Relaxed point defects in GeHg2Se4 (I-4)

Each is one defect in a periodic cell, named by the atoms that it adds and removes. Nearby atoms may have rearranged, and its site needn't be the most stable one. Unless it was free, the lattice is the bulk crystal's, which may come from another functional.

One Se vacancy (Ge8Hg16Se31, charge +2), relaxed in r2SCAN:
55
Lattice="-11.5189 0 0 0 -11.5189 0 -5.7594 -5.7594 11.4787" pbc="T T T"
Ge -11.484 -5.78 0.034
Ge -5.755 -11.541 0.061
Ge -5.682 -5.705 0.067
Hg -8.54 -3.001 0.11
Se -1.541 -6.908 1.407
Se -4.241 -10.452 1.545
Se -7.182 -6.845 1.531
Se -7.323 -1.062 1.515
Se -1.448 -1.132 1.494
Se -9.991 -4.726 1.566
Se -4.244 -4.597 1.606
Hg -5.726 -8.666 2.872
Hg -11.48 -2.955 2.881
Hg -5.784 -2.79 2.882
Hg -11.794 -8.21 3.306
Se -9.769 -12.929 4.24
Se -7.544 -10.105 4.238
Se -3.977 -12.881 4.272
Se -13.295 -10.106 4.273
Se -3.994 -7.171 4.295
Se -9.684 -7.108 4.283
Se -13.32 -4.339 4.268
Se -7.525 -4.318 4.268
Hg -11.499 -11.531 5.716
Hg -5.794 -11.512 5.695
Hg -5.779 -5.752 5.701
Hg -11.548 -5.707 5.738
Ge -14.407 -14.366 5.775
Ge -8.633 -14.369 5.764
Ge -8.625 -8.665 5.779
Ge -14.431 -8.648 5.809
Se -10.151 -9.742 7.242
Se -10.176 -3.922 7.244
Se -4.422 -3.942 7.242
Se -12.878 -13.292 7.26
Se -7.125 -13.294 7.263
Se -4.41 -9.755 7.27
Se -12.867 -7.57 7.269
Se -7.122 -7.549 7.263
Hg -8.778 -5.822 8.385
Hg -14.384 -5.709 8.357
Hg -14.381 -11.496 8.535
Hg -8.635 -11.512 8.544
Se -12.607 -15.899 9.949
Se -6.888 -15.889 9.925
Se -16.146 -13.028 10.004
Se -10.38 -12.952 10.027
Se -12.607 -10.061 10.007
Se -6.853 -10.079 9.997
Se -15.998 -7.293 9.983
Se -10.399 -7.237 10.025
Hg -14.004 -14.049 11.095
Ge -6.088 -6.161 11.115
Hg -8.698 -14.505 11.415
Hg -8.699 -8.769 11.396

One Se vacancy (Ge8Hg16Se31, charge -2), loosely relaxed in r2SCAN:
55
Lattice="-11.5189 0 0 0 -11.5189 0 -5.7594 -5.7594 11.4787" pbc="T T T"
Ge -5.745 -5.766 0.047
Ge -11.168 -11.536 0.093
Ge -5.894 -11.448 0.08
Hg -9.27 -9.23 0.665
Se -7.281 -6.822 1.444
Se -1.469 -1.083 1.447
Se -4.302 -10.404 1.512
Se -1.492 -6.852 1.471
Se -10.031 -4.654 1.456
Se -4.235 -4.603 1.493
Se -7.353 -1.151 1.51
Hg -11.092 -8.589 2.533
Hg -5.802 -8.552 2.722
Hg -11.578 -2.879 2.708
Hg -5.767 -2.869 2.826
Se -13.064 -9.915 4.1
Se -9.777 -12.977 4.241
Se -3.956 -12.915 4.211
Se -7.512 -10.064 4.249
Se -3.993 -7.165 4.236
Se -13.264 -4.35 4.257
Se -7.491 -4.327 4.299
Se -9.659 -7.074 4.362
Hg -11.54 -11.487 5.608
Hg -5.745 -11.51 5.65
Ge -14.366 -14.378 5.738
Ge -14.294 -8.613 5.681
Hg -5.739 -5.791 5.745
Hg -11.5 -5.736 5.708
Ge -8.63 -14.375 5.783
Ge -8.601 -8.622 5.797
Se -4.24 -9.811 7.122
Se -7.104 -13.268 7.241
Se -12.868 -13.245 7.203
Se -10.121 -9.769 7.223
Se -12.864 -7.497 7.244
Se -4.331 -3.977 7.22
Se -7.1 -7.551 7.314
Se -10.128 -3.971 7.268
Hg -8.662 -11.559 8.597
Hg -14.439 -5.817 8.642
Hg -8.621 -5.741 8.622
Hg -14.414 -11.596 8.697
Se -16.219 -7.4 9.813
Se -6.827 -15.934 10.015
Se -16.209 -12.992 10.007
Se -10.391 -13.03 10.038
Se -12.589 -10.08 9.966
Se -6.96 -10.005 9.972
Se -10.538 -7.109 10.007
Se -13.061 -15.713 10.339
Hg -14.444 -8.656 11.308
Hg -8.51 -14.445 11.388
Ge -5.806 -11.499 11.437
Hg -8.683 -8.521 11.45

One Se vacancy (Ge8Hg16Se31, charge -1, atomic moments summing to 0.7 μB), relaxed in r2SCAN:
55
Lattice="-11.5189 0 0 0 -11.5189 0 -5.7594 -5.7594 11.4787" pbc="T T T"
Ge -11.324 -11.44 0.006
Ge -5.779 -5.781 0.038
Ge -5.87 -11.449 0.09
Hg -9.343 -9.294 0.595
Se -7.307 -6.887 1.434
Se -4.277 -10.402 1.52
Se -1.474 -6.884 1.462
Se -10.024 -4.657 1.472
Se -4.257 -4.624 1.489
Se -7.328 -1.134 1.538
Se -1.419 -1.034 1.464
Hg -11.16 -8.61 2.584
Hg -5.778 -8.559 2.748
Hg -11.529 -2.865 2.744
Hg -5.759 -2.876 2.852
Se -13.089 -9.957 4.128
Se -3.962 -12.913 4.226
Se -7.497 -10.084 4.244
Se -3.975 -7.162 4.235
Se -13.267 -4.333 4.226
Se -9.757 -12.956 4.25
Se -9.652 -7.115 4.304
Se -7.499 -4.345 4.292
Hg -11.533 -11.501 5.641
Hg -11.503 -5.748 5.648
Ge -14.36 -14.379 5.739
Hg -5.739 -11.505 5.682
Ge -14.297 -8.612 5.697
Hg -5.728 -5.789 5.729
Ge -8.627 -14.384 5.778
Ge -8.59 -8.644 5.78
Se -12.866 -13.262 7.219
Se -7.109 -13.275 7.246
Se -10.119 -9.757 7.22
Se -4.248 -9.778 7.163
Se -12.836 -7.495 7.235
Se -10.146 -3.988 7.238
Se -4.332 -3.98 7.216
Se -7.1 -7.552 7.295
Hg -8.643 -11.532 8.591
Hg -14.358 -5.765 8.588
Hg -8.678 -5.792 8.562
Hg -14.419 -11.607 8.679
Se -6.897 -15.88 9.944
Se -16.161 -7.283 9.907
Se -16.19 -13.013 10.032
Se -10.404 -13.005 10.007
Se -12.621 -10.078 9.974
Se -6.927 -9.991 9.988
Se -10.516 -7.134 10.036
Se -13.025 -15.707 10.34
Hg -8.587 -14.429 11.395
Ge -5.783 -11.502 11.443
Hg -14.409 -8.65 11.379
Hg -8.66 -8.542 11.469

One Hg vacancy (Ge8Hg15Se32, charge -2), relaxed in r2SCAN:
55
Lattice="-11.5189 0 0 0 -11.5189 0 -5.7594 -5.7594 11.4787" pbc="T T T"
Ge -11.516 -11.514 0.043
Ge -5.762 -11.516 0.034
Ge -11.523 -5.755 0.03
Ge -5.761 -5.754 0.008
Se -10.033 -10.377 1.516
Se -4.236 -10.429 1.523
Se -7.247 -6.896 1.472
Se -1.47 -6.897 1.512
Se -10.053 -4.638 1.537
Se -4.267 -4.64 1.5
Se -1.477 -1.158 1.488
Se -7.273 -1.106 1.504
Hg -5.729 -8.635 2.847
Hg -5.776 -2.869 2.859
Hg -11.609 -8.724 3.006
Hg -11.422 -2.768 3.011
Se -9.742 -7.184 4.241
Se -4.001 -7.138 4.249
Se -7.521 -4.367 4.249
Se -13.296 -4.317 4.249
Se -4.007 -12.958 4.286
Se -7.507 -10.064 4.279
Se -9.77 -12.824 4.374
Se -13.265 -10.196 4.366
Ge -8.65 -14.361 5.695
Hg -5.772 -11.524 5.713
Ge -2.862 -8.668 5.692
Hg -11.529 -5.767 5.654
Hg -5.774 -5.768 5.701
Ge -14.372 -14.398 5.822
Ge -8.662 -8.632 5.812
Se -10.209 -9.735 7.135
Se -12.832 -13.331 7.195
Se -7.146 -13.311 7.249
Se -4.368 -9.733 7.222
Se -12.903 -7.529 7.217
Se -10.127 -4.001 7.192
Se -4.412 -4.016 7.234
Se -7.107 -7.518 7.259
Hg -14.319 -11.57 8.37
Hg -8.712 -11.443 8.375
Hg -8.656 -5.758 8.532
Hg -14.377 -5.746 8.526
Se -12.631 -15.806 9.995
Se -6.898 -15.825 10.012
Se -16.149 -12.928 9.977
Se -10.372 -12.949 9.988
Se -12.672 -10.071 9.989
Se -6.894 -10.089 9.978
Se -16.141 -7.198 10.011
Se -10.417 -7.221 9.994
Hg -14.44 -14.399 11.399
Hg -8.631 -8.652 11.401
Hg -8.649 -14.381 11.46
Hg -14.419 -8.67 11.463

One Hg vacancy (Ge8Hg15Se32, charge -1, atomic moments summing to 0.7 μB), relaxed in r2SCAN:
55
Lattice="-11.5189 0 0 0 -11.5189 0 -5.7594 -5.7594 11.4787" pbc="T T T"
Ge -0.022 -11.509 0.043
Ge -0.036 -5.778 0.025
Ge -5.764 -5.723 0.004
Ge -5.783 -0.014 0.011
Se -10.044 -10.385 1.517
Se -4.247 -10.431 1.48
Se -7.248 -6.872 1.47
Se -1.542 -6.922 1.497
Se -10.112 -4.643 1.538
Se -4.26 -4.636 1.512
Se -7.279 -1.123 1.49
Se -1.499 -1.118 1.518
Hg -5.735 -8.634 2.784
Hg -11.647 -8.69 2.902
Hg -5.74 -2.833 2.864
Hg -11.466 -2.755 3.039
Se -7.513 -10.064 4.227
Se -3.897 -7.278 4.237
Se -9.763 -7.124 4.184
Se -7.464 -4.386 4.244
Se -9.706 -12.861 4.315
Se -3.968 -12.893 4.298
Se -13.315 -4.317 4.251
Se -12.777 -10.191 4.79
Hg -5.8 -11.521 5.696
Ge -8.676 -8.599 5.704
Hg -5.731 -5.867 5.655
Hg -11.538 -5.754 5.664
Ge -8.618 -2.868 5.692
Ge -14.388 -14.396 5.826
Ge -14.31 -8.686 5.81
Se -10.259 -9.735 7.033
Se -4.36 -9.759 7.244
Se -7.158 -7.569 7.234
Se -10.111 -3.998 7.182
Se -4.46 -4.042 7.182
Se -12.859 -13.388 7.263
Se -7.149 -13.293 7.252
Se -12.908 -7.447 7.305
Hg -14.309 -11.576 8.4
Hg -8.729 -11.42 8.353
Hg -8.652 -5.756 8.541
Hg -14.447 -5.688 8.595
Se -12.639 -15.792 9.996
Se -6.893 -15.818 9.986
Se -16.172 -12.941 9.979
Se -10.405 -12.913 9.954
Se -6.938 -10.094 9.977
Se -12.684 -10.041 9.995
Se -16.179 -7.208 10.018
Se -10.408 -7.237 9.976
Hg -14.455 -14.385 11.41
Hg -8.696 -14.396 11.363
Hg -8.629 -8.622 11.448
Hg -14.462 -8.694 11.472

One Ge vacancy (Ge7Hg16Se32, charge -4), loosely relaxed in r2SCAN:
55
Lattice="-11.5189 0 0 0 -11.5189 0 -5.7594 -5.7594 11.4787" pbc="T T T"
Ge -5.76 -11.516 0.005
Ge -11.513 -5.753 0.045
Hg -8.706 -8.885 0.088
Ge -5.762 -5.765 0.058
Hg -2.874 -2.673 0.117
Se -7.3 -1.119 1.42
Se -10.051 -10.457 1.55
Se -4.231 -10.413 1.461
Se -7.28 -6.894 1.475
Se -1.516 -6.833 1.505
Se -9.967 -4.676 1.499
Se -4.257 -4.662 1.517
Se -1.515 -1.08 1.532
Hg -11.401 -8.631 2.602
Hg -11.596 -2.851 2.553
Hg -5.758 -8.693 2.73
Hg -5.762 -2.805 2.724
Se -9.769 -12.986 4.235
Se -13.271 -10.031 4.23
Se -4.001 -12.928 4.259
Se -7.529 -10.096 4.266
Se -4.054 -7.212 4.288
Se -9.744 -7.14 4.307
Se -13.288 -4.354 4.282
Se -7.468 -4.293 4.282
Hg -11.536 -11.525 5.588
Hg -5.776 -11.528 5.684
Hg -11.542 -5.756 5.702
Ge -8.64 -14.379 5.78
Ge -14.393 -8.653 5.779
Ge -8.613 -8.609 5.778
Hg -5.778 -5.766 5.782
Ge -2.897 -2.899 5.76
Se -12.897 -13.276 7.222
Se -10.129 -9.782 7.206
Se -12.888 -7.54 7.248
Se -10.114 -4.021 7.234
Se -7.135 -13.294 7.289
Se -4.367 -9.774 7.258
Se -7.146 -7.537 7.302
Se -4.357 -3.994 7.265
Hg -14.435 -11.576 8.619
Hg -8.586 -11.457 8.608
Hg -14.5 -5.915 8.71
Hg -8.472 -5.551 8.748
Se -12.621 -15.808 9.961
Se -16.172 -13.017 10.044
Se -10.375 -12.946 10.022
Se -12.642 -10.09 10.008
Se -10.414 -7.2 9.959
Se -6.882 -10.015 10.055
Se -16.286 -6.973 10.158
Se -6.718 -16.095 10.296
Hg -8.427 -14.42 11.127
Hg -14.614 -8.625 11.097

One Ge vacancy (Ge7Hg16Se32, charge -3, atomic moments summing to 0.7 μB), loosely relaxed in r2SCAN:
55
Lattice="-11.5189 0 0 0 -11.5189 0 -5.7594 -5.7594 11.4787" pbc="T T T"
Ge -11.528 -5.761 0.048
Ge -5.737 -5.787 0.037
Ge -5.81 -0.01 0.013
Hg -8.739 -8.899 0.109
Hg -2.925 -2.778 0.052
Se -7.341 -1.154 1.421
Se -1.63 -0.976 1.43
Se -4.334 -10.434 1.521
Se -7.281 -6.881 1.451
Se -1.51 -6.852 1.515
Se -4.255 -4.661 1.527
Se -9.983 -4.638 1.482
Se -10.047 -10.49 1.599
Hg -11.548 -2.713 2.442
Hg -11.395 -8.63 2.637
Hg -5.784 -2.816 2.747
Hg -5.795 -8.638 2.785
Se -9.77 -12.947 4.236
Se -3.995 -12.916 4.219
Se -13.263 -10.027 4.238
Se -13.215 -4.262 4.207
Se -7.536 -10.083 4.287
Se -4.03 -7.187 4.279
Se -9.735 -7.129 4.3
Se -7.489 -4.298 4.267
Hg -11.521 -11.489 5.624
Hg -5.736 -11.472 5.673
Hg -5.786 -5.766 5.748
Hg -11.533 -5.713 5.671
Ge -14.381 -2.87 5.718
Ge -8.634 -14.366 5.767
Ge -14.381 -8.633 5.779
Ge -8.615 -8.584 5.797
Se -12.879 -13.276 7.212
Se -10.124 -9.756 7.236
Se -12.875 -7.495 7.222
Se -4.325 -3.993 7.204
Se -7.108 -13.278 7.255
Se -4.351 -9.767 7.264
Se -7.136 -7.509 7.313
Se -10.072 -4.021 7.255
Hg -14.439 -11.601 8.613
Hg -8.591 -11.483 8.578
Hg -14.471 -5.844 8.704
Hg -8.475 -5.549 8.792
Se -12.635 -15.785 9.978
Se -10.326 -12.993 10.036
Se -12.615 -10.126 9.975
Se -6.891 -10.024 10.049
Se -10.446 -7.199 9.965
Se -16.238 -7.124 9.998
Se -16.195 -13.042 10.054
Se -6.781 -16.39 10.634
Hg -14.536 -8.622 11.123
Hg -8.463 -14.513 11.233

One interstitial Se atom (Ge8Hg16Se33, charge -2), relaxed in r2SCAN:
57
Lattice="-11.5189 0 0 0 -11.5189 0 -5.7594 -5.7594 11.4787" pbc="T T T"
Ge -5.839 -11.501 0.003
Ge -5.777 -5.786 0.049
Hg -8.676 -2.984 0.023
Ge -11.501 -11.364 0.139
Se -0.751 -3.505 0.803
Se -1.454 -6.907 1.347
Se -9.679 -5.071 1.283
Se -4.346 -10.419 1.491
Se -9.843 -10.32 1.5
Se -7.233 -6.978 1.503
Se -4.266 -4.708 1.47
Se -7.284 -1.155 1.482
Se -1.544 -11.894 1.741
Hg -11.465 -8.596 2.705
Hg -5.713 -2.925 2.761
Hg -5.714 -8.613 2.875
Hg -11.62 -2.544 3.058
Se -7.539 -4.383 4.191
Se -4.046 -12.957 4.307
Se -9.724 -12.888 4.321
Se -7.526 -10.083 4.305
Se -13.238 -10.017 4.26
Se -9.799 -7.165 4.311
Se -3.958 -7.164 4.275
Se -13.323 -4.32 4.326
Hg -11.59 -11.485 5.739
Hg -11.609 -5.789 5.74
Hg -5.779 -5.787 5.659
Ge -8.626 -2.95 5.741
Ge -2.941 -14.439 5.826
Hg -5.802 -11.541 5.775
Ge -14.356 -8.618 5.817
Ge -8.677 -8.646 5.798
Se -12.914 -13.317 7.249
Se -7.219 -13.325 7.224
Se -4.353 -9.768 7.245
Se -10.141 -4.03 7.221
Se -10.174 -9.761 7.268
Se -7.139 -7.549 7.259
Se -4.475 -4.024 7.266
Se -12.921 -7.482 7.356
Hg -14.416 -11.55 8.648
Hg -8.604 -5.746 8.573
Hg -8.784 -11.589 8.724
Hg -14.583 -5.822 8.668
Se -6.625 -10.387 9.41
Se -16.093 -13.204 9.843
Se -12.635 -15.866 9.893
Se -6.829 -15.781 9.934
Se -10.484 -13.084 10.031
Se -12.597 -10.09 9.965
Se -10.445 -7.204 9.984
Se -16.252 -7.241 10.154
Hg -14.327 -14.384 11.34
Ge -5.678 -11.552 11.302
Hg -8.613 -14.477 11.446
Hg -8.622 -8.247 11.444

One interstitial Hg atom (Ge8Hg17Se32, charge +2), relaxed in r2SCAN:
57
Lattice="-11.5189 0 0 0 -11.5189 0 -5.7594 -5.7594 11.4787" pbc="T T T"
Se -1.358 -7.207 1.329
Se -4.475 -4.339 1.317
Se -7.355 -1.109 1.444
Se -9.992 -10.457 1.485
Se -4.286 -10.492 1.5
Se -7.323 -6.863 1.496
Se -10.017 -4.698 1.517
Se -1.538 -1.069 1.471
Hg -5.951 -8.798 2.623
Hg -11.355 -2.719 2.597
Hg -2.931 -5.778 2.874
Hg -11.391 -8.814 3.03
Hg -5.965 -2.728 3.023
Se -4.012 -12.94 4.244
Se -13.352 -10.128 4.243
Se -9.778 -12.886 4.281
Se -7.577 -10.161 4.277
Se -9.734 -7.184 4.276
Se -7.63 -4.36 4.266
Se -4.341 -7.354 4.429
Se -13.016 -4.18 4.401
Hg -11.598 -11.56 5.734
Hg -5.795 -11.534 5.728
Ge -8.701 -14.381 5.783
Ge -2.946 -14.388 5.797
Ge -14.398 -8.686 5.805
Ge -8.652 -8.684 5.79
Hg -11.434 -5.884 5.842
Hg -5.975 -5.671 5.872
Se -10.202 -9.767 7.234
Se -4.41 -9.771 7.248
Se -12.944 -13.318 7.279
Se -7.156 -13.32 7.261
Se -12.925 -7.56 7.286
Se -7.174 -7.599 7.317
Se -10.183 -3.968 7.275
Se -4.419 -4.008 7.26
Hg -8.683 -11.533 8.508
Hg -8.672 -5.755 8.535
Hg -14.442 -11.535 8.562
Hg -14.436 -5.775 8.607
Se -6.886 -15.812 9.935
Se -10.47 -7.224 9.931
Se -12.662 -15.813 9.973
Se -16.197 -12.997 9.965
Se -10.461 -12.976 9.967
Se -12.684 -10.074 9.951
Se -6.898 -10.093 9.96
Se -16.224 -7.244 9.976
Hg -8.537 -8.478 11.227
Hg -8.823 -14.584 11.259
Hg -14.451 -14.423 11.391
Hg -14.436 -8.663 11.372
Ge -5.774 -17.253 11.469
Ge -17.265 -11.515 11.466
Ge -11.605 -11.548 11.46
Ge -11.576 -5.796 11.468

One interstitial Ge atom (Ge9Hg16Se32, charge +4), relaxed in r2SCAN:
57
Lattice="-11.5189 0 0 0 -11.5189 0 -5.7594 -5.7594 11.4787" pbc="T T T"
Se -7.321 -1.099 1.409
Se -4.25 -10.478 1.52
Se -9.931 -10.38 1.465
Se -1.431 -7.044 1.452
Se -7.29 -6.823 1.492
Se -9.944 -4.65 1.522
Se -4.312 -4.429 1.466
Se -1.474 -0.994 1.5
Hg -5.982 -8.806 2.528
Hg -11.267 -2.654 2.527
Ge -2.861 -5.744 2.869
Hg -11.321 -8.814 3.073
Hg -5.957 -2.599 3.092
Se -3.945 -12.878 4.203
Se -13.283 -10.107 4.23
Se -9.635 -7.158 4.211
Se -7.604 -4.306 4.209
Se -9.75 -12.841 4.266
Se -7.489 -10.151 4.266
Se -4.157 -7.193 4.281
Se -13.073 -4.291 4.267
Ge -2.978 -14.375 5.754
Ge -8.661 -14.333 5.753
Hg -11.527 -11.528 5.755
Hg -5.711 -11.482 5.75
Ge -8.572 -8.657 5.75
Ge -14.237 -8.611 5.775
Hg -11.246 -5.922 5.876
Hg -5.996 -5.584 5.852
Se -12.92 -13.347 7.209
Se -7.095 -13.296 7.239
Se -10.13 -9.708 7.215
Se -4.308 -9.66 7.19
Se -4.398 -3.994 7.24
Se -10.141 -3.942 7.244
Se -12.832 -7.487 7.298
Se -7.082 -7.549 7.262
Hg -8.599 -11.483 8.438
Hg -14.373 -11.499 8.533
Hg -8.605 -5.734 8.536
Hg -14.385 -5.72 8.633
Se -6.837 -15.747 9.946
Se -10.368 -12.948 9.936
Se -10.406 -7.214 9.938
Se -12.593 -15.77 9.963
Se -16.202 -12.909 9.998
Se -12.564 -10.067 9.985
Se -6.873 -10.012 9.953
Se -16.183 -7.195 9.962
Hg -8.858 -14.657 11.205
Hg -8.445 -8.37 11.243
Hg -14.416 -14.376 11.334
Hg -14.385 -8.641 11.311
Ge -17.231 -17.2 11.469
Ge -11.524 -11.602 11.465
Ge -17.23 -11.377 11.476
Ge -11.531 -5.776 11.459

One interstitial Ge atom (Ge9Hg16Se32, charge +2), loosely relaxed in r2SCAN:
57
Lattice="-11.5189 0 0 0 -11.5189 0 -5.7594 -5.7594 11.4787" pbc="T T T"
Ge -11.49 -11.472 0.018
Ge -5.805 -11.508 0.004
Se -1.417 -7.052 1.368
Se -7.341 -1.097 1.431
Se -4.292 -10.465 1.532
Se -9.991 -10.383 1.512
Se -7.289 -6.915 1.468
Se -9.975 -4.703 1.507
Se -4.523 -4.452 1.462
Se -1.464 -1.064 1.507
Ge -2.061 -4.662 1.918
Hg -11.266 -2.697 2.737
Hg -5.744 -8.609 2.834
Hg -11.418 -8.75 3.069
Hg -5.983 -2.611 3.109
Se -3.951 -12.914 4.238
Se -7.493 -10.102 4.245
Se -3.97 -7.13 4.221
Se -9.69 -12.844 4.324
Se -13.321 -10.118 4.261
Se -9.691 -7.16 4.273
Se -7.572 -4.355 4.268
Se -13.041 -4.29 4.434
Hg -5.767 -11.516 5.716
Ge -2.901 -8.617 5.749
Hg -5.779 -5.801 5.663
Ge -8.642 -14.396 5.801
Ge -2.932 -14.404 5.79
Hg -11.56 -11.523 5.754
Ge -8.59 -8.665 5.778
Hg -11.376 -5.948 5.92
Se -10.133 -9.74 7.235
Se -4.405 -9.727 7.22
Se -4.433 -4.017 7.219
Se -12.908 -13.328 7.256
Se -7.1 -13.314 7.268
Se -12.934 -7.581 7.302
Se -7.099 -7.55 7.269
Se -10.149 -3.97 7.276
Hg -14.378 -11.477 8.48
Hg -8.596 -11.499 8.507
Hg -8.573 -5.73 8.516
Hg -14.428 -5.745 8.57
Se -16.127 -12.994 9.904
Se -10.399 -12.969 9.932
Se -10.448 -7.164 9.918
Se -12.64 -15.801 9.95
Se -6.851 -15.771 9.983
Se -12.627 -10.077 9.964
Se -6.882 -10.059 10.005
Se -16.188 -7.212 9.992
Hg -8.842 -14.607 11.284
Hg -8.613 -8.403 11.264
Hg -14.415 -14.427 11.389
Ge -11.579 -11.601 11.447
Ge -17.182 -11.547 11.416
Hg -14.414 -8.678 11.364

One interstitial Ge atom (Ge9Hg16Se32, charge +3, atomic moments summing to 0.7 μB), relaxed in r2SCAN:
57
Lattice="-11.5189 0 0 0 -11.5189 0 -5.7594 -5.7594 11.4787" pbc="T T T"
Se -1.337 -7.121 1.311
Se -4.362 -4.385 1.405
Se -7.302 -1.09 1.426
Se -4.24 -10.463 1.511
Se -9.935 -10.397 1.469
Se -7.281 -6.823 1.483
Se -9.95 -4.664 1.497
Se -1.473 -1.016 1.484
Hg -5.959 -8.791 2.571
Hg -11.277 -2.68 2.558
Ge -2.849 -5.786 2.866
Hg -11.346 -8.784 3.029
Hg -5.927 -2.635 3.071
Se -3.954 -12.872 4.228
Se -13.301 -10.084 4.23
Se -9.665 -7.15 4.226
Se -7.591 -4.309 4.232
Se -9.741 -12.844 4.263
Se -7.515 -10.143 4.269
Se -13.047 -4.199 4.333
Se -4.257 -7.269 4.375
Hg -11.535 -11.51 5.732
Hg -5.727 -11.475 5.748
Ge -8.661 -14.337 5.763
Ge -2.938 -14.343 5.784
Ge -14.308 -8.629 5.796
Ge -8.592 -8.643 5.759
Hg -11.323 -5.86 5.828
Hg -5.958 -5.595 5.863
Se -12.891 -13.308 7.234
Se -7.104 -13.289 7.242
Se -10.143 -9.71 7.217
Se -4.333 -9.699 7.239
Se -7.104 -7.551 7.276
Se -12.854 -7.49 7.273
Se -4.384 -3.969 7.257
Se -10.138 -3.942 7.253
Hg -14.348 -11.488 8.543
Hg -8.619 -11.486 8.466
Hg -8.616 -5.731 8.533
Hg -14.381 -5.723 8.613
Se -6.829 -15.767 9.929
Se -16.138 -12.935 9.943
Se -10.389 -12.946 9.941
Se -6.851 -10.031 9.93
Se -10.398 -7.211 9.942
Se -12.591 -15.778 9.966
Se -12.571 -10.037 9.966
Se -16.17 -7.201 9.962
Hg -8.814 -14.612 11.22
Hg -8.447 -8.414 11.24
Hg -14.376 -8.635 11.334
Hg -14.402 -14.386 11.358
Ge -17.199 -11.435 11.426
Ge -17.23 -17.212 11.463
Ge -11.529 -11.556 11.459
Ge -11.519 -5.772 11.463

Se in place of one Hg atom (Ge8Hg15Se33, charge +2), relaxed in r2SCAN:
56
Lattice="-11.5189 0 0 0 -11.5189 0 -5.7594 -5.7594 11.4787" pbc="T T T"
Hg -2.94 -2.871 0.001
Ge -11.399 -5.772 0.054
Ge -5.726 -5.725 0.056
Ge -5.797 -0.035 0.053
Se -10.029 -10.315 1.481
Se -7.24 -6.856 1.5
Se -7.318 -1.109 1.531
Se -1.505 -1.104 1.506
Se -4.289 -10.461 1.552
Se -1.311 -7.122 1.606
Se -4.226 -4.662 1.571
Se -9.972 -4.648 1.56
Se -11.415 -8.661 2.812
Hg -5.751 -8.623 2.832
Hg -11.521 -2.865 2.841
Hg -5.774 -2.881 2.936
Se -13.436 -10.226 4.225
Se -7.547 -10.067 4.234
Se -3.993 -7.167 4.241
Se -9.648 -6.988 4.188
Se -13.328 -4.307 4.226
Se -9.745 -12.94 4.253
Se -4.024 -12.851 4.305
Se -7.557 -4.414 4.308
Hg -11.525 -11.533 5.676
Ge -2.935 -8.664 5.747
Ge -8.604 -8.577 5.735
Hg -5.708 -5.764 5.742
Hg -11.605 -5.732 5.691
Ge -14.39 -14.356 5.77
Ge -8.682 -14.419 5.784
Hg -5.864 -11.49 5.757
Se -10.158 -9.697 7.161
Se -12.877 -7.585 7.192
Se -10.197 -4.01 7.241
Se -4.366 -3.964 7.247
Se -12.875 -13.274 7.261
Se -7.155 -13.331 7.269
Se -4.419 -9.732 7.267
Se -7.128 -7.517 7.272
Hg -14.368 -11.469 8.539
Hg -8.648 -11.472 8.467
Hg -14.395 -5.795 8.491
Hg -8.683 -5.766 8.555
Se -12.633 -15.87 9.974
Se -6.873 -15.797 9.967
Se -16.15 -12.985 9.972
Se -10.371 -12.924 10.008
Se -12.606 -10.044 9.998
Se -16.145 -7.219 10.024
Se -10.425 -7.233 10.013
Se -6.928 -10.14 10.123
Hg -8.833 -14.624 11.287
Hg -14.235 -14.255 11.275
Hg -14.366 -8.661 11.444
Ge -5.815 -5.777 11.476

Se in place of one Hg atom (Ge8Hg15Se33, charge +1, atomic moments summing to 0.7 μB), loosely relaxed in r2SCAN:
56
Lattice="-11.5189 0 0 0 -11.5189 0 -5.7594 -5.7594 11.4787" pbc="T T T"
Ge -11.45 -5.747 0.019
Hg -2.945 -2.889 0.009
Ge -5.745 -5.74 0.065
Ge -5.79 -0.04 0.052
Se -10 -10.378 1.334
Se -1.373 -7.099 1.474
Se -7.259 -6.885 1.499
Se -7.298 -1.128 1.528
Se -1.504 -1.117 1.503
Se -4.292 -10.455 1.556
Se -10.001 -4.665 1.555
Se -4.235 -4.681 1.573
Se -11.224 -8.49 2.486
Hg -5.761 -8.625 2.87
Hg -11.515 -2.87 2.857
Hg -5.757 -2.869 2.95
Se -9.767 -12.916 4.275
Se -4.003 -12.873 4.301
Se -13.403 -10.145 4.281
Se -7.559 -10.067 4.275
Se -4.004 -7.172 4.282
Se -7.537 -4.352 4.303
Se -13.313 -4.327 4.257
Se -9.65 -7.011 4.353
Hg -11.566 -11.476 5.66
Hg -5.825 -11.49 5.744
Hg -11.598 -5.77 5.721
Hg -5.75 -5.768 5.742
Ge -14.39 -14.371 5.784
Ge -8.673 -14.388 5.791
Ge -2.93 -8.67 5.792
Ge -8.615 -8.592 5.811
Se -10.158 -9.722 7.228
Se -12.87 -13.287 7.266
Se -7.141 -13.314 7.276
Se -4.431 -9.737 7.299
Se -12.898 -7.581 7.256
Se -7.107 -7.53 7.323
Se -10.187 -3.98 7.252
Se -4.38 -3.97 7.253
Hg -14.367 -11.485 8.528
Hg -8.633 -11.482 8.501
Hg -14.403 -5.778 8.514
Hg -8.7 -5.771 8.523
Se -6.885 -15.828 9.947
Se -12.605 -15.869 9.962
Se -16.161 -12.965 9.958
Se -10.387 -12.931 10.008
Se -12.617 -10.054 10.011
Se -16.15 -7.261 9.986
Se -10.421 -7.24 10.017
Se -6.919 -10.078 10.071
Hg -8.835 -14.635 11.271
Hg -14.262 -14.283 11.25
Ge -5.818 -5.822 11.437
Hg -14.388 -8.671 11.458
